Relaxed structures: In0.125Al0.3125Ga0.5625As0.375P0.625/Al0.0625Ga0.9375P0.875Sb0.125 on GaAs(001)

Each layer is strained to the substrate's lattice, and an alloy is one quasirandom cell.

A superlattice of the two layers (Al9As11Ga37In2P33Sb4), relaxed in r2SCAN:
96
Lattice="7.9917 0 0 0 7.9917 0 0 0 32.7231" pbc="T T T"
Al 3.985 0.013 0.578
Ga 7.983 0.137 0.723
Ga 3.944 3.981 0.677
Ga 0.03 3.885 0.845
P 5.93 3.967 2.025
As 2.031 0.026 2.069
As 5.941 0.037 2.053
P 2.045 3.97 2.106
Al 5.931 2.066 3.433
Ga 2.056 5.945 3.425
Ga 5.928 5.933 3.362
Ga 2.058 2.047 3.467
As 7.963 5.903 4.709
As 7.981 2.109 4.764
P 4.02 5.989 4.79
As 4.004 2.003 4.925
Ga 7.971 4.032 6.245
Ga 4.009 4.087 6.218
Al 4.013 7.903 6.224
In 7.96 7.978 6.239
P 2.004 4.114 7.505
P 5.98 4.022 7.59
P 2.099 7.866 7.589
P 5.877 7.974 7.685
In 2.064 2.022 8.923
Al 5.926 2.026 8.921
Ga 2.016 5.962 8.972
Al 5.976 5.972 8.968
P 4.002 5.96 10.31
P 7.988 5.978 10.265
P 4.103 2.027 10.401
As 7.895 2.007 10.354
Ga 7.98 7.91 11.643
Al 4.019 7.967 11.61
Ga 4.03 4.021 11.696
Ga 7.972 4.071 11.689
P 2.003 4.02 12.954
As 2.012 7.966 13.008
P 6.003 4.037 13.054
As 5.989 7.946 13.056
Al 6.022 2.043 14.35
Ga 1.98 2.079 14.292
Ga 2.051 5.909 14.377
Ga 5.95 5.943 14.468
As 3.974 2.04 15.673
As 0.034 2.039 15.763
As 0.043 5.949 15.787
P 3.963 5.944 15.784
Ga 3.876 7.991 17.003
Ga 0.163 0.001 17.111
Ga 3.988 3.983 17.161
Ga 0.018 3.992 17.257
P 2.061 0.027 18.508
Sb 5.974 0.015 18.491
P 2.043 3.969 18.539
P 5.959 3.962 18.528
Al 2.154 5.995 19.78
Ga 2.029 2.002 19.91
Ga 5.839 5.858 19.896
Ga 5.986 2.11 20.004
P 0.023 2.022 21.276
P 3.987 2.017 21.297
Sb 0.018 5.984 21.252
P 3.967 5.973 21.298
Ga 3.999 0.01 22.611
Ga 3.975 3.986 22.636
Ga 7.987 0.127 22.69
Ga 0.016 3.88 22.718
P 2.011 0.022 23.968
P 5.979 0.024 23.974
P 2.012 3.974 23.973
P 5.979 3.974 23.977
Ga 2.014 2.016 25.279
Ga 5.977 1.997 25.308
Ga 1.997 5.975 25.253
Ga 5.995 5.996 25.28
P 0.019 2.011 26.592
P 3.976 2.01 26.583
P 0.021 5.978 26.588
P 3.976 5.976 26.59
Ga 3.88 0.022 27.842
Ga 3.988 3.962 27.925
Ga 0.122 7.989 27.869
Ga 0.003 3.995 27.95
P 2.019 0.027 29.28
Sb 5.982 0.011 29.315
P 2.014 3.976 29.26
P 5.97 3.963 29.27
Al 2.126 5.982 30.531
Ga 1.995 2.025 30.654
Ga 5.85 5.828 30.678
Ga 5.998 2.139 30.781
P 3.964 2.038 32.026
P 3.946 5.954 32.039
P 0.026 2.056 32.07
Sb 0.022 5.96 32.055
